Relaxed point defects in Cu3Ti3O8 (P4332)

Each is one defect in a periodic cell, named by the atoms that it adds and removes. Nearby atoms may have rearranged, and its site needn't be the most stable one. Unless it was free, the lattice is the bulk crystal's, which may come from another functional.

One O vacancy (Cu24O63Ti24), relaxed in r2SCAN:
111
Lattice="-8.2818 8.513 0 -8.2818 0 -8.513 -8.2818 -8.513 0" pbc="T T T"
Cu -16.517 0.033 -8.493
Cu -12.341 4.245 -8.389
O -15.572 -5.274 -7.654
O -17.525 -3.334 -7.64
O -11.482 -0.955 -7.554
O -15.484 3.381 -7.594
O -17.53 5.28 -7.613
Ti -15.652 -3.232 -7.454
Ti -13.508 -1.072 -7.454
O -19.745 -1.037 -7.531
O -13.344 0.863 -7.458
O -15.449 7.278 -7.511
Cu -17.588 -5.395 -7.449
O -13.609 -3.12 -7.38
O -15.457 -1.265 -7.408
Ti -21.907 -1.05 -7.435
Ti -19.661 0.778 -7.435
Ti -11.352 1.04 -7.418
Cu -17.651 3.169 -7.413
Ti -15.624 5.287 -7.385
O -21.582 0.835 -7.291
O -17.757 1.143 -7.312
O -11.327 2.989 -7.273
O -13.563 5.471 -7.292
O -9.387 1.058 -7.243
Cu -14.49 -6.374 -6.392
Cu -10.183 -1.987 -6.381
Cu -14.445 2.138 -6.443
Cu -18.522 -2.228 -6.343
O -11.538 -3.521 -5.579
O -15.443 -3.425 -5.576
O -13.563 -1.314 -5.499
O -19.6 1.313 -5.507
O -15.406 5.345 -5.463
Ti -13.529 -3.331 -5.39
O -11.252 1.13 -5.434
Ti -17.502 1.167 -5.378
O -13.484 7.284 -5.416
Cu -15.565 -1.11 -5.336
Ti -9.225 1.039 -5.269
Ti -11.294 3.174 -5.264
O -11.462 5.126 -5.272
Ti -13.425 5.347 -5.293
Cu -7.204 -1.084 -5.221
O -17.593 -0.877 -5.212
O -15.671 1.194 -5.202
O -9.428 2.973 -5.184
O -17.744 3.083 -5.242
O -13.339 3.325 -5.227
O -13.341 -5.26 -5.125
O -9.196 -0.919 -5.064
O -7.302 1.044 -5.097
Ti -11.34 -5.317 -4.977
Cu -12.489 -0.099 -4.399
Cu -4.246 0.082 -4.272
Cu -8.268 -4.195 -4.223
Cu -8.332 4.288 -4.193
Cu -11.284 -2.399 -4.111
O -13.575 -3.283 -3.449
O -17.507 0.957 -3.365
O -13.615 1.187 -3.37
O -11.533 3.02 -3.359
O -13.404 5.135 -3.359
Ti -17.661 -1.051 -3.278
O -15.669 -0.902 -3.279
O -9.149 0.968 -3.253
O -11.526 -5.292 -3.192
Ti -15.485 1.026 -3.231
Ti -13.422 3.107 -3.249
Cu -11.384 5.305 -3.209
Ti -7.091 1.087 -3.15
O -15.419 3.049 -3.092
O -9.38 5.522 -3.089
Ti -13.455 -5.102 -3.01
O -9.242 -2.937 -3.037
Ti -9.169 -1.003 -3.015
O -11.219 -0.909 -2.966
O -7.28 -0.824 -2.964
O -5.233 1.299 -3.045
O -7.134 3.092 -3.016
O -11.288 7.624 -3.02
Cu -14.502 -2.086 -2.154
Cu -10.376 -6.489 -2.075
Cu -6.137 -2.243 -2.12
Cu -10.385 2.062 -2.033
O -15.479 1.18 -1.253
O -13.555 3.083 -1.272
O -9.179 -5.187 -1.229
Ti -9.423 -3.321 -1.189
O -5.325 3.41 -1.167
O -11.271 5.488 -1.15
O -9.434 7.337 -1.222
Ti -7.255 -5.374 -1.066
Ti -11.467 -1.179 -1.137
O -9.429 -1.201 -1.107
Ti -3.159 -1.03 -1.128
Cu -13.452 1.049 -1.063
O -7.176 1.277 -1.117
O -9.206 3.392 -1.131
Ti -9.351 5.301 -1.078
O -11.282 -3.033 -1.023
Cu -5.159 1.115 -1.001
Ti -7.284 3.194 -0.985
O -7.358 -3.381 -0.948
O -5.035 -1.183 -0.865
O -13.365 -1.018 -0.887
O -3.15 0.93 -0.855
O -7.383 5.245 -0.922
O -11.453 0.928 -0.81
Cu -4.391 -4.034 -0.306
Cu -8.305 -8.479 -0.053
